Relaxed structures from a DFT study of interstitial H at the Σ5 (210)[001] symmetric tilt grain boundary in fluorite NiSi2

They can include metastable forms and reference structures, such as a clean host or a free molecule. Learned potentials proposed many of the starting structures, and made any amorphous part.

A periodic cell (HNi84Si168), relaxed in r2SCAN with the first 42 atoms held:
253
Lattice="10.7722 0 0 5.3861 12.0437 0 0 0 25.7388" pbc="T T T"
Si 12.147 4.046 0.102
Si 4.014 4.057 0.12
Ni 2.696 5.966 0.09
Si 9.455 10.068 0.102
Si 12.093 10.079 0.12
Ni 10.775 11.988 0.09
Si 9.263 4.115 0.163
Si 6.57 10.136 0.163
Si 6.797 3.93 0.279
Si 14.876 9.952 0.279
Ni 10.621 0.058 0.409
Ni 7.928 6.08 0.409
Si 1.195 1.73 1.262
Si 4.316 1.717 1.298
Si 9.155 1.817 1.287
Si 12.395 7.739 1.298
Si 6.462 7.84 1.287
Si 9.274 7.751 1.262
Ni 6.696 1.787 1.36
Ni 4.003 7.809 1.36
Ni 10.716 3.628 1.915
Ni 8.023 9.65 1.915
Ni 5.268 3.761 1.99
Ni 13.347 9.783 1.99
Si 3.988 5.501 23.761
Si 6.817 5.533 23.784
Si 9.336 5.643 23.813
Si 12.13 5.596 23.805
Si 12.068 11.523 23.761
Si 9.437 11.618 23.805
Si 14.896 11.555 23.784
Si 6.643 11.665 23.813
Ni 5.478 3.757 24.126
Ni 10.667 3.772 24.136
Ni 7.974 9.794 24.136
Ni 13.557 9.779 24.126
Si 9.615 1.795 24.716
Si 6.922 7.817 24.716
Si 6.573 1.77 24.83
Si 3.88 7.792 24.83
Si 2.765 2.062 25.245
Si 10.844 8.084 25.245
Si 12.137 5.445 2.304
Si 3.982 5.641 2.288
Si 9.444 11.466 2.305
Si 12.061 11.662 2.289
Si 6.719 5.473 2.423
Si 9.37 5.472 2.359
Si 6.677 11.494 2.357
Si 14.798 11.494 2.422
Ni 2.698 1.209 3.013
Ni 10.778 7.23 3.014
Ni 8.15 1.216 3.22
Ni 5.456 7.239 3.22
Si 6.714 2.993 3.596
Si 12.109 3.008 3.647
Si 9.417 9.028 3.645
Si 14.791 9.014 3.597
Si 4.007 3.029 3.69
Si 9.448 3.017 3.735
Si 6.757 9.037 3.734
Si 12.087 9.049 3.691
Ni 2.653 4.868 4.139
Ni 10.733 10.887 4.141
Ni 8.099 4.84 4.198
Ni 5.407 10.86 4.195
Si 1.379 0.585 4.831
Si 4.021 0.605 4.827
Si 9.463 6.606 4.837
Si 12.099 6.628 4.833
Si 6.726 0.576 4.872
Si 9.46 0.574 4.901
Si 4.031 6.601 4.873
Si 6.764 6.597 4.903
Ni 5.377 2.381 5.482
Ni 10.828 2.378 5.502
Ni 8.139 8.399 5.498
Ni 13.453 8.403 5.487
Si 4.021 4.215 5.979
Si 6.741 4.184 5.996
Si 9.447 4.2 6.009
Si 12.145 4.222 5.994
Si 6.755 10.218 6.005
Si 9.451 10.242 5.996
Si 12.1 10.237 5.985
Si 14.82 10.205 5.993
Ni 10.792 5.988 6.645
Ni 8.094 12.009 6.636
Ni 5.379 5.958 6.672
Ni 13.464 11.982 6.669
Si 9.436 1.73 7.249
Si 6.747 7.749 7.245
Si 1.367 1.746 7.264
Si 4.059 1.758 7.275
Si 6.738 1.751 7.271
Si 4.037 7.769 7.279
Si 9.453 7.775 7.268
Si 12.136 7.788 7.292
Ni 2.704 3.591 7.762
Ni 8.105 3.574 7.763
Ni 5.413 9.581 7.753
Ni 10.782 9.619 7.769
Si 9.452 5.362 8.435
Si 12.124 5.37 8.446
Si 6.755 11.377 8.425
Si 9.43 11.398 8.432
Si 4.066 5.343 8.5
Si 6.726 5.325 8.47
Si 14.809 11.332 8.463
Si 12.155 11.36 8.495
Ni 10.77 1.074 9.037
Ni 8.085 7.128 9.036
Ni 5.409 1.105 9.07
Ni 13.476 7.138 9.087
Si 9.449 2.912 9.546
Si 12.076 2.938 9.523
Si 6.766 8.962 9.54
Si 6.77 2.931 9.635
Si 4.065 2.951 9.587
Si 4.08 8.953 9.635
Si 9.41 9.003 9.558
Si 12.109 8.993 9.638
Ni 8.089 10.815 10.25
Ni 5.416 4.704 10.271
Ni 10.783 4.736 10.256
Ni 13.503 10.727 10.263
Si 6.727 0.414 10.934
Si 1.268 0.522 10.935
Si 4.104 0.541 10.9
Si 6.817 6.396 10.943
Si 4.034 6.461 10.945
Si 9.34 6.506 10.908
Si 12.168 6.557 10.901
Si 9.511 0.374 10.955
Ni 8.172 2.246 11.271
Ni 2.618 2.325 11.254
Ni 5.498 8.272 11.26
Ni 10.669 8.284 11.255
H 2.846 3.897 11.525
Si 9.171 4.242 11.85
Si 6.56 10.24 11.846
Si 9.573 10.271 11.966
Si 12.147 4.335 12.059
Si 5.343 3.95 12.391
Si 13.393 9.984 12.375
Ni 5.396 0.035 12.952
Si 4.099 1.94 13.001
Si 9.59 1.914 13.031
Si 6.712 1.961 12.984
Si 6.887 7.939 13.034
Si 4.023 8.016 12.973
Si 12.131 8.01 12.995
Si 1.253 2.086 13.148
Ni 13.463 6.132 13.059
Si 9.364 8.114 13.154
Ni 5.551 11.967 13.212
Ni 8.214 5.99 13.303
Si 9.704 4.213 14.148
Si 6.895 4.293 14.144
Si 14.966 10.324 14.125
Si 3.778 4.309 14.178
Si 7.016 10.225 14.155
Ni 9.46 10.259 14.234
Si 11.846 10.327 14.174
Ni 12.173 4.239 14.271
Ni 2.814 2.254 14.838
Ni 8.143 2.397 14.788
Ni 5.447 8.431 14.79
Ni 10.884 8.293 14.868
Si 4.1 0.378 15.163
Si 6.721 0.578 15.184
Si 9.487 0.552 15.22
Si 12.17 6.422 15.189
Si 4.026 6.611 15.181
Si 6.78 6.579 15.235
Si 1.356 0.546 15.277
Si 9.441 6.574 15.298
Ni 5.382 4.814 15.887
Ni 13.466 10.838 15.883
Ni 10.696 4.808 16.096
Ni 8.006 10.832 16.092
Si 1.37 3.03 16.462
Si 6.744 3.016 16.521
Si 4.049 9.039 16.519
Si 9.439 9.055 16.473
Si 4.069 2.991 16.551
Si 9.403 3.007 16.61
Si 6.712 9.03 16.61
Si 12.157 9.016 16.564
Ni 5.426 1.158 17.012
Ni 13.509 7.181 17.024
Ni 10.756 1.181 17.06
Ni 8.058 7.204 17.072
Si 4.058 5.414 17.703
Si 6.699 5.435 17.708
Si 12.129 5.443 17.746
Si 12.139 11.439 17.701
Si 9.434 11.466 17.745
Si 14.781 11.457 17.706
Si 9.388 5.444 17.777
Si 6.699 11.467 17.776
Ni 2.706 3.637 18.348
Ni 8.019 3.641 18.376
Ni 5.328 9.663 18.375
Ni 10.786 9.662 18.354
Si 1.34 1.836 18.862
Si 4.058 1.805 18.854
Si 6.705 1.799 18.871
Si 9.405 1.82 18.874
Si 4.015 7.822 18.876
Si 6.708 7.843 18.881
Si 12.137 7.829 18.86
Si 9.42 7.86 18.867
Ni 8.062 0.031 19.509
Ni 2.698 0.059 19.542
Ni 5.369 6.051 19.512
Ni 10.777 6.081 19.54
Si 6.704 4.265 20.142
Si 9.413 4.29 20.119
Si 12.12 4.269 20.143
Si 6.721 10.312 20.119
Si 9.428 10.293 20.147
Si 14.783 10.288 20.14
Si 4.021 4.252 20.158
Si 12.101 10.276 20.161
Ni 5.372 2.42 20.643
Ni 10.748 2.452 20.623
Ni 13.451 8.444 20.646
Ni 8.056 8.476 20.627
Si 6.728 0.644 21.309
Si 1.35 0.701 21.334
Si 9.402 0.662 21.298
Si 4.033 6.666 21.309
Si 6.71 6.684 21.299
Si 9.429 6.723 21.334
Si 4.006 0.676 21.37
Si 12.086 6.698 21.369
Ni 2.677 4.902 21.947
Ni 8.074 4.926 21.903
Ni 5.38 10.949 21.901
Ni 10.757 10.925 21.95
Si 6.744 3.057 22.426
Si 9.397 3.097 22.409
Si 6.704 9.12 22.41
Si 14.824 9.08 22.427
Si 4.041 3.05 22.51
Si 12.079 3.087 22.507
Si 9.386 9.109 22.509
Si 12.12 9.072 22.511
Ni 2.653 1.31 23.136
Ni 8.071 1.269 23.111
Ni 5.377 7.29 23.111
Ni 10.733 7.332 23.136

A periodic cell (HNi84Si168), relaxed in r2SCAN with the first 42 atoms held:
253
Lattice="10.7722 0 0 5.3861 12.0437 0 0 0 25.7388" pbc="T T T"
Si 12.147 4.046 0.102
Si 4.014 4.057 0.12
Ni 2.696 5.966 0.09
Si 9.455 10.068 0.102
Si 12.093 10.079 0.12
Ni 10.775 11.988 0.09
Si 9.263 4.115 0.163
Si 6.57 10.136 0.163
Si 6.797 3.93 0.279
Si 14.876 9.952 0.279
Ni 10.621 0.058 0.409
Ni 7.928 6.08 0.409
Si 1.195 1.73 1.262
Si 4.316 1.717 1.298
Si 9.155 1.817 1.287
Si 12.395 7.739 1.298
Si 6.462 7.84 1.287
Si 9.274 7.751 1.262
Ni 6.696 1.787 1.36
Ni 4.003 7.809 1.36
Ni 10.716 3.628 1.915
Ni 8.023 9.65 1.915
Ni 5.268 3.761 1.99
Ni 13.347 9.783 1.99
Si 3.988 5.501 23.761
Si 6.817 5.533 23.784
Si 9.336 5.643 23.813
Si 12.13 5.596 23.805
Si 12.068 11.523 23.761
Si 9.437 11.618 23.805
Si 14.896 11.555 23.784
Si 6.643 11.665 23.813
Ni 5.478 3.757 24.126
Ni 10.667 3.772 24.136
Ni 7.974 9.794 24.136
Ni 13.557 9.779 24.126
Si 9.615 1.795 24.716
Si 6.922 7.817 24.716
Si 6.573 1.77 24.83
Si 3.88 7.792 24.83
Si 2.765 2.062 25.245
Si 10.844 8.084 25.245
Si 12.137 5.443 2.306
Si 3.983 5.641 2.289
Si 9.445 11.466 2.304
Si 12.061 11.662 2.288
Si 6.719 5.473 2.422
Si 9.371 5.471 2.357
Si 6.677 11.494 2.355
Si 14.798 11.495 2.421
Ni 2.7 1.208 3.011
Ni 10.777 7.229 3.013
Ni 8.149 1.216 3.219
Ni 5.458 7.24 3.22
Si 6.713 2.992 3.595
Si 12.112 3.008 3.641
Si 9.418 9.029 3.646
Si 14.793 9.014 3.595
Si 4.007 3.027 3.69
Si 9.448 3.017 3.73
Si 6.758 9.038 3.735
Si 12.086 9.049 3.689
Ni 2.654 4.866 4.143
Ni 10.734 10.887 4.139
Ni 8.099 4.838 4.195
Ni 5.408 10.863 4.194
Si 1.383 0.586 4.832
Si 4.022 0.605 4.828
Si 9.461 6.605 4.833
Si 12.098 6.626 4.831
Si 6.725 0.578 4.871
Si 9.46 0.576 4.898
Si 4.034 6.598 4.87
Si 6.769 6.598 4.899
Ni 5.374 2.379 5.482
Ni 10.832 2.383 5.489
Ni 8.141 8.398 5.503
Ni 13.453 8.4 5.481
Si 4.026 4.215 5.982
Si 6.739 4.182 5.99
Si 9.448 4.197 6.005
Si 12.146 4.221 5.998
Si 6.758 10.22 6.002
Si 9.456 10.242 5.995
Si 12.102 10.235 5.98
Si 14.82 10.204 5.987
Ni 10.787 5.988 6.642
Ni 8.101 12.009 6.636
Ni 5.387 5.96 6.667
Ni 13.462 11.98 6.667
Si 9.437 1.734 7.229
Si 6.752 7.747 7.247
Si 6.73 1.747 7.275
Si 1.382 1.757 7.251
Si 4.06 1.765 7.289
Si 4.039 7.764 7.264
Si 9.453 7.772 7.272
Si 12.135 7.785 7.284
Ni 5.413 9.583 7.748
Ni 2.712 3.595 7.766
Ni 8.1 3.561 7.752
Ni 10.788 9.621 7.769
Si 9.445 5.35 8.428
Si 12.124 5.367 8.436
Si 6.759 11.376 8.424
Si 9.44 11.401 8.431
Si 4.073 5.341 8.49
Si 6.728 5.314 8.463
Si 14.813 11.34 8.455
Si 12.154 11.369 8.498
Ni 10.785 1.101 8.996
Ni 8.085 7.101 9.045
Ni 5.403 1.125 9.085
Ni 13.477 7.124 9.073
Si 9.453 2.915 9.531
Si 1.339 2.959 9.546
Si 6.779 8.933 9.526
Si 4.032 2.978 9.647
Si 6.764 2.951 9.639
Si 4.061 8.938 9.594
Si 9.428 8.971 9.551
Si 12.123 8.987 9.63
Ni 10.779 4.74 10.235
Ni 8.105 10.76 10.23
Ni 5.415 4.738 10.275
Ni 13.511 10.724 10.264
Si 6.723 0.415 10.94
Si 9.502 0.409 10.888
Si 1.237 0.479 10.902
Si 4.095 0.518 10.893
Si 4.014 6.463 10.942
Si 9.355 6.508 10.926
Si 12.16 6.528 10.889
Si 6.814 6.423 10.955
Ni 2.587 2.244 11.255
Ni 8.176 2.247 11.257
Ni 5.472 8.328 11.285
Ni 10.698 8.287 11.256
H 5.205 9.882 11.678
Si 9.245 4.207 11.843
Si 6.744 10.281 11.927
Si 12.255 4.231 11.963
Si 9.654 10.282 11.96
Si 5.308 3.947 12.373
Si 13.376 9.978 12.386
Ni 5.401 0.071 12.988
Si 9.563 1.905 13.037
Si 4.057 1.958 12.99
Si 6.716 1.978 12.973
Ni 13.439 6.048 12.952
Si 6.936 7.903 13.031
Si 3.967 7.961 12.992
Si 12.139 7.971 13
Si 9.358 8.125 13.143
Si 1.302 2.086 13.167
Ni 8.249 5.925 13.238
Ni 0.144 0.017 13.431
Si 6.88 4.287 14.129
Si 9.713 4.18 14.152
Ni 12.151 4.218 14.234
Si 3.766 4.303 14.168
Si 6.956 10.248 14.22
Ni 9.466 10.26 14.229
Si 11.837 10.319 14.18
Si 14.947 10.328 14.15
Ni 8.127 2.404 14.798
Ni 5.447 8.413 14.757
Ni 2.83 2.269 14.874
Ni 10.883 8.272 14.861
Si 4.098 0.377 15.165
Si 6.718 0.578 15.179
Si 12.172 6.392 15.163
Si 4.022 6.596 15.184
Si 6.797 6.569 15.216
Si 1.384 0.567 15.346
Si 9.462 0.565 15.267
Si 9.434 6.559 15.282
Ni 5.385 4.823 15.882
Ni 13.451 10.83 15.895
Ni 10.698 4.8 16.092
Ni 8.019 10.819 16.109
Si 1.366 3.028 16.473
Si 6.736 3.019 16.523
Si 4.048 9.032 16.508
Si 9.451 9.044 16.474
Si 4.083 3.001 16.572
Si 9.401 3.002 16.613
Si 6.706 9.017 16.602
Si 12.142 9.01 16.566
Ni 5.427 1.154 17.016
Ni 13.504 7.176 17.01
Ni 10.751 1.185 17.094
Ni 8.056 7.199 17.061
Si 4.058 5.416 17.703
Si 6.699 5.433 17.709
Si 12.125 5.441 17.744
Si 12.132 11.433 17.709
Si 14.776 11.455 17.71
Si 9.389 5.442 17.773
Si 6.697 11.464 17.782
Si 9.441 11.462 17.757
Ni 2.706 3.639 18.356
Ni 8.018 3.639 18.376
Ni 5.325 9.657 18.364
Ni 10.785 9.656 18.363
Si 1.341 1.839 18.88
Si 4.056 1.803 18.86
Si 6.706 1.796 18.874
Si 9.4 1.823 18.892
Si 4.01 7.817 18.87
Si 6.709 7.838 18.877
Si 12.138 7.824 18.857
Si 9.415 7.856 18.863
Ni 8.06 0.027 19.513
Ni 2.696 0.057 19.545
Ni 5.366 6.049 19.512
Ni 10.774 6.079 19.538
Si 6.702 4.265 20.142
Si 9.412 4.289 20.12
Si 12.119 4.27 20.148
Si 6.718 10.307 20.116
Si 14.783 10.284 20.137
Si 4.021 4.252 20.164
Si 9.425 10.289 20.15
Si 12.101 10.273 20.165
Ni 5.372 2.419 20.645
Ni 10.747 2.456 20.636
Ni 13.453 8.439 20.644
Ni 8.052 8.472 20.625
Si 6.726 0.642 21.311
Si 1.348 0.701 21.337
Si 9.403 0.662 21.3
Si 4.034 6.664 21.311
Si 6.707 6.683 21.299
Si 9.428 6.722 21.334
Si 4.006 0.674 21.372
Si 12.084 6.697 21.369
Ni 8.073 4.927 21.901
Ni 5.38 10.947 21.899
Ni 2.676 4.903 21.95
Ni 10.756 10.923 21.952
Si 6.744 3.057 22.427
Si 9.395 3.099 22.414
Si 6.703 9.119 22.41
Si 14.823 9.079 22.426
Si 4.04 3.05 22.512
Si 12.079 3.087 22.512
Si 9.384 9.107 22.508
Si 12.121 9.071 22.511
Ni 2.654 1.31 23.137
Ni 8.07 1.268 23.111
Ni 5.377 7.29 23.112
Ni 10.733 7.331 23.136

A periodic cell (HNi84Si168), relaxed in r2SCAN with the first 42 atoms held:
253
Lattice="10.7722 0 0 5.3861 12.0437 0 0 0 25.7388" pbc="T T T"
Si 12.147 4.046 0.102
Si 4.014 4.057 0.12
Ni 2.696 5.966 0.09
Si 9.455 10.068 0.102
Si 12.093 10.079 0.12
Ni 10.775 11.988 0.09
Si 9.263 4.115 0.163
Si 6.57 10.136 0.163
Si 6.797 3.93 0.279
Si 14.876 9.952 0.279
Ni 10.621 0.058 0.409
Ni 7.928 6.08 0.409
Si 1.195 1.73 1.262
Si 4.316 1.717 1.298
Si 9.155 1.817 1.287
Si 12.395 7.739 1.298
Si 6.462 7.84 1.287
Si 9.274 7.751 1.262
Ni 6.696 1.787 1.36
Ni 4.003 7.809 1.36
Ni 10.716 3.628 1.915
Ni 8.023 9.65 1.915
Ni 5.268 3.761 1.99
Ni 13.347 9.783 1.99
Si 3.988 5.501 23.761
Si 6.817 5.533 23.784
Si 9.336 5.643 23.813
Si 12.13 5.596 23.805
Si 12.068 11.523 23.761
Si 9.437 11.618 23.805
Si 14.896 11.555 23.784
Si 6.643 11.665 23.813
Ni 5.478 3.757 24.126
Ni 10.667 3.772 24.136
Ni 7.974 9.794 24.136
Ni 13.557 9.779 24.126
Si 9.615 1.795 24.716
Si 6.922 7.817 24.716
Si 6.573 1.77 24.83
Si 3.88 7.792 24.83
Si 2.765 2.062 25.245
Si 10.844 8.084 25.245
Si 12.138 5.444 2.306
Si 3.983 5.641 2.29
Si 9.445 11.467 2.306
Si 12.062 11.663 2.29
Si 6.719 5.474 2.423
Si 9.371 5.473 2.358
Si 6.678 11.495 2.359
Si 14.799 11.495 2.424
Ni 2.699 1.209 3.015
Ni 10.779 7.232 3.014
Ni 8.15 1.218 3.221
Ni 5.457 7.24 3.221
Si 6.713 2.993 3.598
Si 12.111 3.009 3.646
Si 9.418 9.031 3.648
Si 14.793 9.016 3.597
Si 4.008 3.029 3.692
Si 9.451 3.017 3.735
Si 6.758 9.039 3.737
Si 12.087 9.052 3.692
Ni 2.655 4.868 4.144
Ni 10.734 10.89 4.143
Ni 8.1 4.841 4.196
Ni 5.407 10.863 4.199
Si 1.384 0.587 4.838
Si 4.023 0.608 4.833
Si 9.461 6.609 4.833
Si 12.101 6.631 4.831
Si 6.726 0.58 4.875
Si 9.46 0.578 4.903
Si 4.033 6.602 4.875
Si 6.768 6.6 4.903
Ni 5.376 2.383 5.487
Ni 10.832 2.381 5.5
Ni 8.14 8.402 5.503
Ni 13.456 8.407 5.486
Si 4.025 4.219 5.986
Si 6.741 4.187 5.994
Si 9.449 4.201 6.005
Si 12.147 4.223 5.999
Si 6.759 10.223 6.009
Si 9.454 10.246 5.999
Si 12.101 10.239 5.987
Si 14.823 10.207 5.999
Ni 10.789 5.992 6.638
Ni 8.1 12.014 6.643
Ni 5.386 5.966 6.67
Ni 13.463 11.984 6.673
Si 9.442 1.732 7.247
Si 1.378 1.757 7.266
Si 4.06 1.768 7.293
Si 6.733 1.751 7.279
Si 4.044 7.777 7.276
Si 6.751 7.753 7.253
Si 9.451 7.774 7.271
Si 12.136 7.79 7.287
Ni 2.709 3.602 7.772
Ni 8.105 3.568 7.753
Ni 5.421 9.592 7.763
Ni 10.782 9.621 7.773
Si 9.45 5.359 8.427
Si 12.126 5.38 8.434
Si 6.766 11.382 8.437
Si 9.429 11.397 8.446
Si 4.075 5.348 8.497
Si 6.73 5.319 8.467
Si 14.817 11.346 8.464
Si 12.152 11.367 8.5
Ni 10.786 1.102 9.031
Ni 8.085 7.108 9.042
Ni 5.403 1.117 9.088
Ni 13.481 7.14 9.075
Si 9.466 2.936 9.53
Si 6.776 2.938 9.639
Si 1.341 2.972 9.557
Si 4.037 2.972 9.638
Si 6.763 8.937 9.555
Si 4.08 8.954 9.633
Si 9.406 8.976 9.552
Si 12.125 8.994 9.629
Ni 10.787 4.77 10.241
Ni 5.422 4.713 10.265
Ni 13.511 10.732 10.259
Ni 8.091 10.766 10.264
Si 6.75 0.439 10.931
Si 9.522 0.374 10.945
Si 1.272 0.485 10.906
Si 4.099 0.526 10.899
Si 4.025 6.442 10.936
Si 9.344 6.52 10.933
Si 12.177 6.547 10.895
Si 6.819 6.403 10.959
Ni 2.601 2.26 11.259
Ni 8.206 2.257 11.253
Ni 5.472 8.261 11.273
Ni 10.692 8.304 11.258
Si 9.256 4.221 11.845
Si 6.459 10.255 11.833
Si 9.719 10.309 11.923
Si 12.262 4.245 11.965
Si 5.303 3.96 12.37
Si 13.392 9.969 12.361
Ni 5.477 0.099 12.991
Si 9.579 1.921 13.035
Si 4.079 1.96 12.991
Si 6.741 2.013 12.962
Ni 13.448 6.066 12.958
Si 3.998 7.987 12.975
Si 6.918 7.982 13.032
Si 12.152 7.983 12.995
Si 1.286 2.08 13.148
Si 9.356 8.079 13.127
H 8.462 10.686 13.138
Ni 8.231 5.94 13.223
Ni 5.493 12.004 13.29
Si 6.877 4.3 14.126
Si 14.931 10.312 14.137
Si 9.699 4.206 14.156
Ni 12.152 4.227 14.233
Si 3.761 4.306 14.165
Si 6.859 10.249 14.188
Ni 9.498 10.296 14.204
Si 11.87 10.329 14.171
Ni 8.142 2.417 14.794
Ni 10.868 8.296 14.845
Ni 5.416 8.408 14.789
Ni 2.813 2.26 14.856
Si 4.104 0.4 15.188
Si 6.726 0.591 15.169
Si 9.465 0.56 15.237
Si 12.17 6.411 15.155
Si 4.008 6.593 15.176
Si 6.787 6.578 15.209
Si 1.36 0.552 15.291
Si 9.426 6.571 15.27
Ni 5.379 4.817 15.879
Ni 13.456 10.835 15.89
Ni 10.7 4.82 16.085
Ni 7.999 10.812 16.067
Si 1.365 3.037 16.463
Si 6.74 3.021 16.518
Si 9.438 9.05 16.466
Si 14.811 9.035 16.527
Si 4.073 2.994 16.56
Si 9.409 3.014 16.61
Si 6.702 9.017 16.604
Si 12.141 9.012 16.556
Ni 5.429 1.158 17.014
Ni 13.495 7.178 17.013
Ni 10.755 1.183 17.064
Ni 8.056 7.198 17.058
Si 4.055 5.418 17.698
Si 6.696 5.433 17.703
Si 12.123 5.444 17.746
Si 12.133 11.437 17.703
Si 9.429 11.462 17.732
Si 14.779 11.457 17.706
Si 9.39 5.445 17.773
Si 6.7 11.464 17.767
Ni 10.777 9.661 18.348
Ni 2.704 3.639 18.35
Ni 8.021 3.64 18.373
Ni 5.329 9.663 18.371
Si 1.34 1.837 18.864
Si 4.057 1.806 18.855
Si 6.707 1.799 18.871
Si 9.403 1.82 18.877
Si 4.01 7.821 18.869
Si 6.709 7.84 18.875
Si 12.13 7.828 18.855
Si 9.414 7.856 18.86
Ni 8.062 0.029 19.509
Ni 2.698 0.057 19.533
Ni 5.366 6.052 19.507
Ni 10.772 6.081 19.541
Si 6.704 4.267 20.138
Si 9.411 4.29 20.119
Si 12.119 4.271 20.144
Si 6.72 10.312 20.116
Si 9.425 10.291 20.144
Si 14.784 10.287 20.139
Si 4.02 4.253 20.159
Si 12.097 10.275 20.157
Ni 5.372 2.422 20.642
Ni 10.748 2.453 20.625
Ni 13.449 8.443 20.639
Ni 8.053 8.473 20.624
Si 6.727 0.643 21.308
Si 1.35 0.7 21.33
Si 9.402 0.662 21.298
Si 4.033 6.666 21.308
Si 6.707 6.683 21.297
Si 9.427 6.722 21.335
Si 4.006 0.676 21.365
Si 12.084 6.698 21.369
Ni 2.676 4.903 21.948
Ni 8.072 4.926 21.902
Ni 5.381 10.949 21.901
Ni 10.756 10.925 21.947
Si 6.743 3.057 22.426
Si 9.397 3.098 22.41
Si 6.703 9.12 22.409
Si 14.822 9.079 22.425
Si 4.041 3.051 22.509
Si 12.078 3.087 22.507
Si 9.385 9.109 22.506
Si 12.12 9.073 22.509
Ni 2.654 1.309 23.134
Ni 8.07 1.268 23.11
Ni 5.376 7.29 23.11
Ni 10.733 7.332 23.136
